Relaxed structures: Cmcm Hf3AlN(021) on R-3c InBO3(10-11)

3 cells of Hf3AlN(021) on 4 of InBO3(10-11), with [100] along [1-210]; the film is strained by +1.7% and −2.1% in the plane and +0.4% along its normal. The learned potential PET-MAD placed the film on the substrate, for up to three pairs of terminations. DFT then relaxed up to 6 Å on each side of the interface, with the rest of the substrate held and the rest of the film rigid, and the same atoms of each slab alone.

The interface (18 Al, 36 B, 54 Hf, 36 In, 18 N and 108 O atoms), relaxed in r2SCAN+rVV10:
270
Lattice="-9.679 0 0 -4.8395 -10.667 0 0 0 46.08" pbc="T T F"
O -11.49 -6.71 6.767
O -6.65 -6.71 6.767
O -13.599 -9.422 7.243
O -8.76 -9.422 7.243
In -9.723 -7.614 7.233
In -4.883 -7.614 7.233
O -10.886 -10.535 7.518
O -6.047 -10.535 7.518
B -12.073 -6.063 7.815
B -7.234 -6.063 7.815
O -8.628 -5.91 7.781
O -3.788 -5.91 7.781
B -9.623 -10.366 7.894
B -4.783 -10.366 7.894
O -8.005 -3.203 8.77
O -3.166 -3.203 8.77
O -11.385 -5.635 8.945
O -6.546 -5.635 8.945
In -12.134 -9.755 8.955
In -7.294 -9.755 8.955
O -10.555 -8.277 9.035
O -5.716 -8.277 9.035
In -9.657 -4.37 9.027
In -4.818 -4.37 9.027
O -9.027 -0.283 9.012
O -4.188 -0.283 9.012
O -10.777 -2.75 9.845
O -5.938 -2.75 9.845
O -13.201 -8.03 9.923
O -8.361 -8.03 9.923
B -7.332 -2.809 9.865
B -2.493 -2.809 9.865
B -9.726 -8.024 10.083
B -4.886 -8.024 10.083
O -11.389 -10.525 10.827
O -6.55 -10.525 10.827
O -8.983 -5.242 10.846
O -4.144 -5.242 10.846
In -9.687 -1.195 10.897
In -4.848 -1.195 10.897
In -12.092 -6.492 10.964
In -7.252 -6.492 10.964
O -7.962 -2.462 11.067
O -3.123 -2.462 11.067
O -10.338 -7.677 11.249
O -5.498 -7.677 11.249
O -13.472 -10.228 11.943
O -8.632 -10.228 11.943
O -11.048 -4.871 11.943
O -6.209 -4.871 11.943
B -12.096 -10.234 11.979
B -7.256 -10.234 11.979
B -9.674 -4.905 11.99
B -4.835 -4.905 11.99
O -12.788 -7.332 12.851
O -7.948 -7.332 12.851
O -10.368 -1.998 12.851
O -5.529 -1.998 12.851
In -9.679 -8.627 12.991
In -4.84 -8.627 12.991
In -7.259 -3.293 12.991
In -2.42 -3.293 12.991
O -11.41 -9.922 13.132
O -6.57 -9.922 13.132
O -8.99 -4.589 13.132
O -4.151 -4.589 13.132
B -12.099 -7.019 14.002
O -10.721 -7.019 14.002
B -7.259 -7.019 14.002
O -5.881 -7.019 14.002
B -9.679 -1.686 14.002
O -8.301 -1.686 14.002
B -4.84 -1.686 14.002
O -3.462 -1.686 14.002
O -13.83 -9.45 14.873
O -8.99 -9.45 14.873
O -11.41 -4.116 14.873
O -6.57 -4.116 14.873
In -9.679 -5.411 15.013
In -4.84 -5.411 15.013
In -7.259 -0.078 15.013
In -2.42 -0.078 15.013
O -7.948 -6.707 15.154
O -3.109 -6.707 15.154
O -5.529 -1.373 15.154
O -0.689 -1.373 15.154
O -11.057 -9.137 16.025
B -9.679 -9.137 16.025
O -6.217 -9.137 16.025
B -4.84 -9.137 16.025
O -8.637 -3.804 16.025
B -7.259 -3.804 16.025
O -3.798 -3.804 16.025
B -2.42 -3.804 16.025
O -10.368 -6.234 16.895
O -5.529 -6.234 16.895
O -7.948 -0.9 16.895
O -3.109 -0.9 16.895
In -12.099 -7.529 17.036
In -7.259 -7.529 17.036
In -9.679 -2.196 17.036
In -4.84 -2.196 17.036
O -8.99 -8.824 17.176
O -4.151 -8.824 17.176
O -6.57 -3.491 17.176
O -1.731 -3.491 17.176
B -9.679 -5.921 18.047
O -8.301 -5.921 18.047
B -4.84 -5.921 18.047
O -3.462 -5.921 18.047
B -7.259 -0.588 18.047
O -5.881 -0.588 18.047
B -2.42 -0.588 18.047
O -1.042 -0.588 18.047
O -11.41 -8.352 18.918
O -6.57 -8.352 18.918
O -8.99 -3.018 18.918
O -4.151 -3.018 18.918
In -9.679 -9.647 19.058
In -4.84 -9.647 19.058
In -7.259 -4.314 19.058
In -2.42 -4.314 19.058
O -10.368 -5.609 19.199
O -5.529 -5.609 19.199
O -7.948 -0.275 19.199
O -3.109 -0.275 19.199
O -3.806 -7.974 20.027
B -12.119 -7.92 19.986
O -1.38 -2.735 20.047
B -7.256 -8.053 20.1
O -8.641 -8.038 20.092
B -9.676 -2.733 20.102
O -6.209 -2.735 20.07
B -4.827 -2.732 20.1
O -5.582 -10.529 20.866
O -7.889 -5.119 20.929
O -3.137 -5.147 20.918
In -7.292 -1.206 21.028
In -2.427 -1.179 21.03
O -10.396 -10.309 21.113
O -11.409 -7.483 21.087
In -4.876 -6.462 21.136
In -9.607 -6.325 21.076
O -6.595 -7.753 21.273
O -9.034 -2.44 21.273
O -4.197 -2.402 21.276
O -13.11 -10.151 21.723
B -4.782 -10.136 21.887
B -2.44 -4.783 22.046
O -8.186 -10.235 22.08
O -10.745 -4.766 22.072
B -7.241 -4.765 22.094
B -9.529 -10.168 22.188
O -5.861 -4.871 22.171
In -11.775 -8.729 22.621
O -9.059 -7.147 23.023
O -1.819 -1.847 22.969
O -6.633 -1.665 23
O -5.312 -9.624 23.053
O -4.129 -7.537 23.058
O -3.142 -4.467 23.188
O -7.902 -4.376 23.211
O -10.06 -9.745 23.415
In -7.336 -8.604 23.356
In -9.787 -3.341 23.448
In -4.928 -3.137 23.381
B -4.417 -8.758 23.826
O -11.225 -7.023 24.038
O -12.863 -9.452 24.146
B -9.895 -7.253 24.069
B -7.307 -1.283 24.114
B -2.397 -1.341 24.065
O -8.611 -1.527 24.42
O -3.75 -1.323 24.423
In -3.475 -6.021 24.571
In -6.655 -5.469 24.885
O -4.965 -8.61 25.203
O -1.605 -0.96 25.155
O -6.56 -0.656 25.163
O -9.529 -7.844 25.328
Hf -9.67 -10.039 25.562
Hf -12.926 -9.783 26.121
Hf -6.384 -9.728 26.221
Al -11.127 -4.212 26.396
Al -4.687 -4.208 26.438
Hf -9.66 -1.749 26.374
Al -8.288 -4.23 26.566
Hf -3.135 -1.859 26.571
Hf -11.232 -7.347 26.657
Hf -8.086 -7.241 26.775
Hf -4.808 -7.14 26.783
Hf -6.434 -2.069 26.764
N -4.834 -0.799 27.486
N -8.012 -0.823 27.617
N -1.587 -0.821 27.717
Hf -8.103 -10.355 28.637
Hf -6.417 -5.083 28.573
Hf -3.169 -5.087 28.592
Hf -11.227 -10.364 28.672
Hf -4.806 -10.434 28.749
Hf -9.673 -5.205 28.666
Al -12.832 -8.033 28.866
Al -9.704 -8.023 28.934
Al -6.416 -8.047 28.865
Hf -8.067 -2.498 29.245
Hf -1.572 -2.472 29.228
Hf -4.782 -2.461 29.252
N -4.801 -4.598 30.03
N -11.27 -4.619 30.064
N -8.034 -4.631 30.064
Hf -8.03 -6.766 30.838
Hf -4.804 -6.766 30.819
Hf -11.274 -6.755 30.883
Al -9.649 -1.203 31.216
Al -6.432 -1.199 31.192
Al -3.185 -1.191 31.197
Hf -12.875 -9.507 31.391
Hf -9.649 -9.507 31.391
Hf -6.422 -9.507 31.391
Hf -9.649 -4.123 31.465
Hf -6.422 -4.123 31.465
Hf -3.196 -4.123 31.465
N -11.262 -8.41 32.435
N -8.036 -8.41 32.435
N -4.809 -8.41 32.435
Hf -8.036 -2.027 33.404
Hf -4.809 -2.027 33.404
Hf -1.583 -2.027 33.404
Hf -12.875 -7.311 33.477
Hf -9.649 -7.311 33.477
Hf -6.423 -7.311 33.477
Al -11.262 -4.949 33.669
Al -8.036 -4.949 33.669
Al -4.809 -4.949 33.669
Hf -11.262 -10.054 34.022
Hf -8.036 -10.054 34.022
Hf -4.809 -10.054 34.022
N -9.649 -1.505 34.836
N -6.423 -1.505 34.836
N -3.196 -1.505 34.836
Hf -9.647 -3.635 35.618
Hf -6.421 -3.635 35.618
Hf -3.195 -3.635 35.618
Al -12.873 -8.765 36.009
Al -9.647 -8.765 36.009
Al -6.421 -8.765 36.009
Hf -11.263 -6.391 36.168
Hf -8.037 -6.391 36.168
Hf -4.811 -6.391 36.168
Hf -8.036 -1.023 36.266
Hf -4.81 -1.023 36.266
Hf -1.584 -1.023 36.266
N -9.65 -5.258 37.144
N -6.423 -5.258 37.144
N -3.197 -5.258 37.144
Hf -11.262 -4.202 38.233
Hf -8.035 -4.202 38.233
Hf -4.809 -4.202 38.233
Hf -11.261 -9.55 38.363
Hf -8.034 -9.55 38.363
Hf -4.808 -9.55 38.363
Al -9.647 -1.846 38.538
Al -6.421 -1.846 38.538
Al -3.195 -1.846 38.538
Hf -9.648 -6.836 38.811
Hf -6.422 -6.836 38.811
Hf -3.196 -6.836 38.811
N -12.874 -8.789 39.321
N -9.648 -8.789 39.321
N -6.421 -8.789 39.321

The strained slab of Cmcm Hf3AlN(021) alone (18 Al, 54 Hf and 18 N atoms), relaxed in r2SCAN+rVV10:
90
Lattice="-9.679 0 0 -4.8395 -10.667 0 0 0 26.88" pbc="T T F"
Hf -12.915 -9.775 6.861
Hf -9.689 -9.775 6.861
Hf -6.463 -9.775 6.862
Al -11.295 -4.162 7.096
Al -8.069 -4.162 7.096
Al -4.843 -4.162 7.096
Hf -9.682 -1.804 7.327
Hf -6.456 -1.804 7.327
Hf -3.229 -1.804 7.327
Hf -11.298 -7.217 7.394
Hf -8.072 -7.217 7.394
Hf -4.845 -7.217 7.394
N -8.072 -0.767 8.379
N -4.846 -0.767 8.379
N -1.619 -0.767 8.379
Hf -9.685 -5.143 9.263
Hf -6.459 -5.143 9.263
Hf -3.232 -5.143 9.263
Hf -11.301 -10.385 9.463
Hf -8.074 -10.385 9.463
Hf -4.848 -10.385 9.463
Al -12.912 -8.05 9.538
Al -9.686 -8.05 9.538
Al -6.459 -8.05 9.538
Hf -8.071 -2.469 9.919
Hf -4.845 -2.469 9.919
Hf -1.619 -2.469 9.919
N -11.297 -4.621 10.717
N -8.071 -4.621 10.717
N -4.845 -4.621 10.717
Hf -11.298 -6.777 11.514
Hf -8.071 -6.777 11.514
Hf -4.845 -6.777 11.514
Al -9.684 -1.214 11.91
Al -6.458 -1.214 11.91
Al -3.232 -1.214 11.91
Hf -12.91 -9.512 12.079
Hf -9.684 -9.512 12.079
Hf -6.457 -9.512 12.079
Hf -9.684 -4.128 12.153
Hf -6.457 -4.128 12.153
Hf -3.231 -4.128 12.153
N -11.297 -8.415 13.123
N -8.071 -8.415 13.123
N -4.844 -8.415 13.123
Hf -8.071 -2.032 14.092
Hf -4.845 -2.032 14.092
Hf -1.618 -2.032 14.092
Hf -12.91 -7.316 14.165
Hf -9.684 -7.316 14.165
Hf -6.457 -7.316 14.165
Al -11.297 -4.954 14.357
Al -8.07 -4.954 14.357
Al -4.844 -4.954 14.357
Hf -11.297 -10.059 14.71
Hf -8.071 -10.059 14.71
Hf -4.845 -10.059 14.71
N -9.684 -1.51 15.524
N -6.457 -1.51 15.524
N -3.231 -1.51 15.524
Hf -9.682 -3.64 16.306
Hf -6.456 -3.64 16.306
Hf -3.229 -3.64 16.306
Al -12.908 -8.771 16.697
Al -9.682 -8.771 16.697
Al -6.456 -8.771 16.697
Hf -11.298 -6.396 16.856
Hf -8.072 -6.396 16.856
Hf -4.846 -6.396 16.856
Hf -8.071 -1.028 16.954
Hf -4.845 -1.028 16.954
Hf -1.619 -1.028 16.954
N -9.685 -5.263 17.832
N -6.459 -5.263 17.832
N -3.232 -5.263 17.832
Hf -11.297 -4.207 18.921
Hf -8.07 -4.207 18.921
Hf -4.844 -4.207 18.921
Hf -11.296 -9.555 19.051
Hf -8.069 -9.555 19.051
Hf -4.843 -9.555 19.051
Al -9.682 -1.851 19.226
Al -6.456 -1.851 19.226
Al -3.23 -1.851 19.226
Hf -9.683 -6.841 19.499
Hf -6.457 -6.841 19.499
Hf -3.231 -6.841 19.499
N -12.909 -8.794 20.009
N -9.683 -8.794 20.009
N -6.456 -8.794 20.009

The interface (18 Al, 36 B, 54 Hf, 36 In, 18 N and 108 O atoms), relaxed in r2SCAN+rVV10:
270
Lattice="-9.679 0 0 -4.8395 -10.667 0 0 0 46.08" pbc="T T F"
O -11.49 -6.71 6.996
O -6.65 -6.71 6.996
O -13.599 -9.422 7.471
O -8.76 -9.422 7.471
In -9.723 -7.614 7.462
In -4.883 -7.614 7.462
O -10.886 -10.535 7.747
O -6.047 -10.535 7.747
B -12.073 -6.063 8.043
B -7.234 -6.063 8.043
O -8.628 -5.91 8.01
O -3.788 -5.91 8.01
B -9.623 -10.366 8.122
B -4.783 -10.366 8.122
O -8.005 -3.203 8.998
O -3.166 -3.203 8.998
In -12.134 -9.755 9.183
In -7.294 -9.755 9.183
O -11.385 -5.635 9.174
O -6.546 -5.635 9.174
O -9.027 -0.283 9.24
O -4.188 -0.283 9.24
O -10.555 -8.277 9.263
O -5.716 -8.277 9.263
In -9.657 -4.37 9.255
In -4.818 -4.37 9.255
B -7.332 -2.809 10.093
B -2.493 -2.809 10.093
O -10.777 -2.75 10.074
O -5.938 -2.75 10.074
O -13.201 -8.03 10.152
O -8.361 -8.03 10.152
B -9.726 -8.024 10.311
B -4.886 -8.024 10.311
O -11.389 -10.525 11.056
O -6.55 -10.525 11.056
O -8.983 -5.242 11.074
O -4.144 -5.242 11.074
In -9.687 -1.195 11.126
In -4.848 -1.195 11.126
In -12.092 -6.492 11.193
In -7.252 -6.492 11.193
O -7.962 -2.462 11.296
O -3.123 -2.462 11.296
O -10.338 -7.677 11.477
O -5.498 -7.677 11.477
O -13.472 -10.228 12.172
B -12.096 -10.234 12.207
O -8.632 -10.228 12.172
B -7.256 -10.234 12.207
O -11.048 -4.871 12.172
B -9.674 -4.905 12.219
O -6.209 -4.871 12.172
B -4.835 -4.905 12.219
O -12.788 -7.332 13.079
O -7.948 -7.332 13.079
O -10.368 -1.998 13.079
O -5.529 -1.998 13.079
In -9.679 -8.627 13.22
In -4.84 -8.627 13.22
In -7.259 -3.293 13.22
In -2.42 -3.293 13.22
O -11.41 -9.922 13.36
O -6.57 -9.922 13.36
O -8.99 -4.589 13.36
O -4.151 -4.589 13.36
B -12.099 -7.019 14.231
O -10.721 -7.019 14.231
B -7.259 -7.019 14.231
O -5.881 -7.019 14.231
B -9.679 -1.686 14.231
O -8.301 -1.686 14.231
B -4.84 -1.686 14.231
O -3.462 -1.686 14.231
O -13.83 -9.45 15.102
O -8.99 -9.45 15.102
O -11.41 -4.116 15.102
O -6.57 -4.116 15.102
In -9.679 -5.411 15.242
In -4.84 -5.411 15.242
In -7.259 -0.078 15.242
In -2.42 -0.078 15.242
O -7.948 -6.707 15.383
O -3.109 -6.707 15.383
O -5.529 -1.373 15.383
O -0.689 -1.373 15.383
O -11.057 -9.137 16.253
B -9.679 -9.137 16.253
O -6.217 -9.137 16.253
B -4.84 -9.137 16.253
O -8.637 -3.804 16.253
B -7.259 -3.804 16.253
O -3.798 -3.804 16.253
B -2.42 -3.804 16.253
O -10.368 -6.234 17.124
O -5.529 -6.234 17.124
O -7.948 -0.9 17.124
O -3.109 -0.9 17.124
In -12.099 -7.529 17.265
In -7.259 -7.529 17.265
In -9.679 -2.196 17.265
In -4.84 -2.196 17.265
O -8.99 -8.824 17.405
O -4.151 -8.824 17.405
O -6.57 -3.491 17.405
O -1.731 -3.491 17.405
B -9.679 -5.921 18.276
O -8.301 -5.921 18.276
B -4.84 -5.921 18.276
O -3.462 -5.921 18.276
B -7.259 -0.588 18.276
O -5.881 -0.588 18.276
B -2.42 -0.588 18.276
O -1.042 -0.588 18.276
O -11.41 -8.352 19.147
O -6.57 -8.352 19.147
O -8.99 -3.018 19.147
O -4.151 -3.018 19.147
In -9.679 -9.647 19.287
In -4.84 -9.647 19.287
In -7.259 -4.314 19.287
In -2.42 -4.314 19.287
O -10.368 -5.609 19.427
O -5.529 -5.609 19.427
O -7.948 -0.275 19.427
O -3.109 -0.275 19.427
B -12.081 -8.058 20.323
O -8.618 -8.079 20.304
B -7.238 -8.072 20.318
O -3.783 -8.09 20.323
B -9.67 -2.712 20.311
O -6.204 -2.715 20.338
B -4.827 -2.723 20.315
O -1.371 -2.714 20.344
O -3.13 -5.25 21.038
O -10.348 -10.479 21.147
O -7.938 -5.158 21.129
O -5.471 -10.518 21.193
In -9.656 -6.493 21.241
In -4.852 -6.521 21.293
In -2.403 -1.074 21.321
In -7.263 -1.043 21.288
O -6.553 -7.794 21.471
O -11.411 -7.738 21.479
O -4.101 -2.451 21.467
O -8.981 -2.402 21.471
O -10.731 -4.921 22.199
B -2.426 -4.932 22.155
O -8.293 -10.204 22.314
B -9.681 -10.099 22.306
B -7.231 -4.852 22.259
O -5.854 -4.919 22.299
O -13.138 -10.181 22.437
B -4.855 -10.123 22.389
O -8.664 -7.097 23.103
O -6.454 -1.694 23.144
O -4.094 -7.296 23.292
O -3.12 -4.631 23.293
In -4.799 -3.256 23.338
In -9.709 -3.172 23.333
O -10.252 -9.606 23.405
In -7.287 -8.703 23.421
O -7.884 -4.433 23.394
O -1.927 -1.715 23.399
O -5.531 -9.732 23.479
In -12.038 -8.63 23.47
B -9.324 -6.746 24.205
O -10.676 -6.897 24.349
B -7.122 -1.553 24.291
B -4.781 -6.879 24.379
O -6.158 -6.867 24.512
O -8.434 -1.865 24.515
B -2.095 -1.322 24.669
In -11.414 -4.851 24.848
In -6.678 -4.601 25.164
O -8.674 -6.378 25.42
O -4.07 -6.33 25.468
O -3.291 -1.52 25.456
O -6.485 -1.289 25.526
O -1.064 -1.034 25.577
N -8.208 -9.023 25.725
N -11.718 -9.007 25.807
N -5.159 -8.81 26.243
Hf -10.003 -7.978 26.417
Hf -6.815 -7.716 26.488
Hf -5.012 -2.478 26.575
Hf -8.327 -2.407 26.588
Hf -13.129 -7.924 26.785
Hf -1.854 -2.682 26.815
Al -8.733 -5.345 26.985
Al -4.67 -5.338 26.952
Hf -8.327 -10.567 27.123
Hf -11.512 -10.589 27.193
Hf -5.148 -10.555 27.233
Al -11.458 -5.511 27.317
N -6.704 -2.159 28.011
N -9.892 -2.059 28.087
N -3.474 -2.076 28.105
Hf -6.696 -4.314 28.741
Hf -3.46 -4.16 29.031
Hf -9.92 -4.122 29.06
Al -9.901 -9.32 29.162
Al -6.759 -9.285 29.226
Al -13.137 -9.342 29.273
Hf -8.337 -6.94 29.389
Hf -11.544 -7.009 29.509
Hf -5.072 -6.953 29.461
Hf -8.286 -1.589 29.517
Hf -5.106 -1.582 29.487
Hf -1.859 -1.518 29.526
N -6.715 -5.848 30.438
N -9.924 -5.864 30.509
N -3.469 -5.867 30.503
Hf -11.541 -10.128 31.452
Hf -8.315 -10.128 31.452
Hf -5.089 -10.128 31.452
Hf -11.541 -4.746 31.525
Hf -8.315 -4.746 31.525
Hf -5.088 -4.746 31.525
Al -9.928 -2.383 31.717
Al -6.701 -2.383 31.717
Al -3.475 -2.383 31.717
Hf -9.928 -7.488 32.069
Hf -6.702 -7.488 32.069
Hf -3.475 -7.488 32.069
N -13.154 -9.624 32.877
N -9.928 -9.624 32.877
N -6.702 -9.624 32.877
Hf -8.315 -1.092 33.685
Hf -5.088 -1.092 33.685
Hf -1.862 -1.092 33.685
Al -11.541 -6.196 34.037
Al -8.315 -6.196 34.037
Al -5.088 -6.196 34.037
Hf -9.928 -3.835 34.228
Hf -6.702 -3.835 34.228
Hf -3.475 -3.835 34.228
Hf -11.541 -9.101 34.291
Hf -8.315 -9.101 34.291
Hf -5.088 -9.101 34.291
N -8.315 -2.743 35.264
N -5.089 -2.743 35.264
N -1.862 -2.743 35.264
Hf -9.931 -7.053 36.223
Hf -6.705 -7.053 36.223
Hf -3.479 -7.053 36.223
Al -13.15 -9.997 36.432
Al -9.924 -9.997 36.432
Al -6.697 -9.997 36.432
Hf -9.928 -1.67 36.374
Hf -6.702 -1.67 36.374
Hf -3.475 -1.67 36.374
Hf -11.541 -4.411 36.816
Hf -8.315 -4.411 36.816
Hf -5.089 -4.411 36.816
N -11.544 -6.513 37.621
N -8.318 -6.513 37.621
N -5.091 -6.513 37.621
Hf -11.544 -8.684 38.416
Hf -8.317 -8.684 38.416
Hf -5.091 -8.684 38.416
Al -9.925 -3.182 38.924
Al -6.699 -3.182 38.924
Al -3.473 -3.182 38.924
Hf -8.317 -0.747 38.938
Hf -5.091 -0.747 38.938
Hf -1.864 -0.747 38.938
Hf -9.931 -6.115 39.054
Hf -6.705 -6.115 39.054
Hf -3.479 -6.115 39.054

The strained slab of Cmcm Hf3AlN(021) alone (18 Al, 54 Hf and 18 N atoms), relaxed in r2SCAN+rVV10:
90
Lattice="-9.679 0 0 -4.8395 -10.667 0 0 0 26.88" pbc="T T F"
N -11.452 -9.061 6.95
N -8.226 -9.061 6.95
N -4.999 -9.061 6.95
Hf -13.064 -7.987 7.513
Hf -9.838 -7.987 7.513
Hf -6.611 -7.987 7.513
Hf -8.222 -2.632 7.641
Hf -4.996 -2.632 7.641
Hf -1.77 -2.632 7.641
Al -11.453 -5.527 7.774
Al -8.228 -5.527 7.774
Al -5.001 -5.526 7.774
Hf -6.61 -0.042 8.114
Hf -3.383 -0.042 8.114
Hf -0.157 -0.042 8.114
N -9.835 -2.215 9.021
N -6.609 -2.216 9.021
N -3.383 -2.216 9.021
Hf -9.838 -4.328 9.831
Hf -6.612 -4.328 9.831
Hf -3.385 -4.328 9.831
Al -13.063 -9.42 10.129
Al -9.837 -9.42 10.129
Al -6.611 -9.42 10.129
Hf -11.452 -7.028 10.332
Hf -8.226 -7.028 10.332
Hf -5 -7.028 10.332
Hf -8.223 -1.691 10.432
Hf -4.997 -1.691 10.432
Hf -1.771 -1.691 10.432
N -9.838 -5.951 11.394
N -6.612 -5.951 11.394
N -3.385 -5.951 11.394
Hf -11.452 -10.224 12.361
Hf -8.226 -10.224 12.361
Hf -5 -10.224 12.361
Hf -11.452 -4.841 12.434
Hf -8.226 -4.841 12.434
Hf -4.999 -4.841 12.434
Al -9.839 -2.479 12.626
Al -6.612 -2.479 12.626
Al -3.386 -2.479 12.626
Hf -13.065 -7.584 12.979
Hf -9.839 -7.584 12.979
Hf -6.613 -7.584 12.979
N -13.065 -9.72 13.786
N -9.839 -9.72 13.786
N -6.612 -9.72 13.786
Hf -8.226 -1.187 14.594
Hf -4.999 -1.187 14.594
Hf -1.773 -1.187 14.594
Al -11.452 -6.292 14.946
Al -8.226 -6.292 14.946
Al -4.999 -6.292 14.946
Hf -9.839 -3.931 15.137
Hf -6.612 -3.931 15.137
Hf -3.386 -3.931 15.137
Hf -11.452 -9.197 15.2
Hf -8.226 -9.197 15.2
Hf -4.999 -9.197 15.2
N -8.226 -2.839 16.173
N -5 -2.839 16.173
N -1.773 -2.839 16.173
Hf -9.842 -7.149 17.132
Hf -6.616 -7.149 17.132
Hf -3.39 -7.149 17.132
Al -13.061 -10.092 17.341
Al -9.835 -10.092 17.341
Al -6.608 -10.092 17.341
Hf -9.839 -1.766 17.283
Hf -6.613 -1.766 17.283
Hf -3.386 -1.766 17.283
Hf -11.452 -4.507 17.725
Hf -8.226 -4.507 17.725
Hf -5 -4.507 17.725
N -11.455 -6.609 18.53
N -8.229 -6.609 18.53
N -5.002 -6.609 18.53
Hf -11.455 -8.78 19.325
Hf -8.228 -8.78 19.325
Hf -5.002 -8.78 19.325
Al -9.836 -3.278 19.833
Al -6.61 -3.278 19.833
Al -3.384 -3.278 19.833
Hf -8.228 -0.843 19.847
Hf -5.002 -0.843 19.847
Hf -1.775 -0.843 19.847
Hf -9.842 -6.21 19.963
Hf -6.616 -6.21 19.963
Hf -3.39 -6.21 19.963
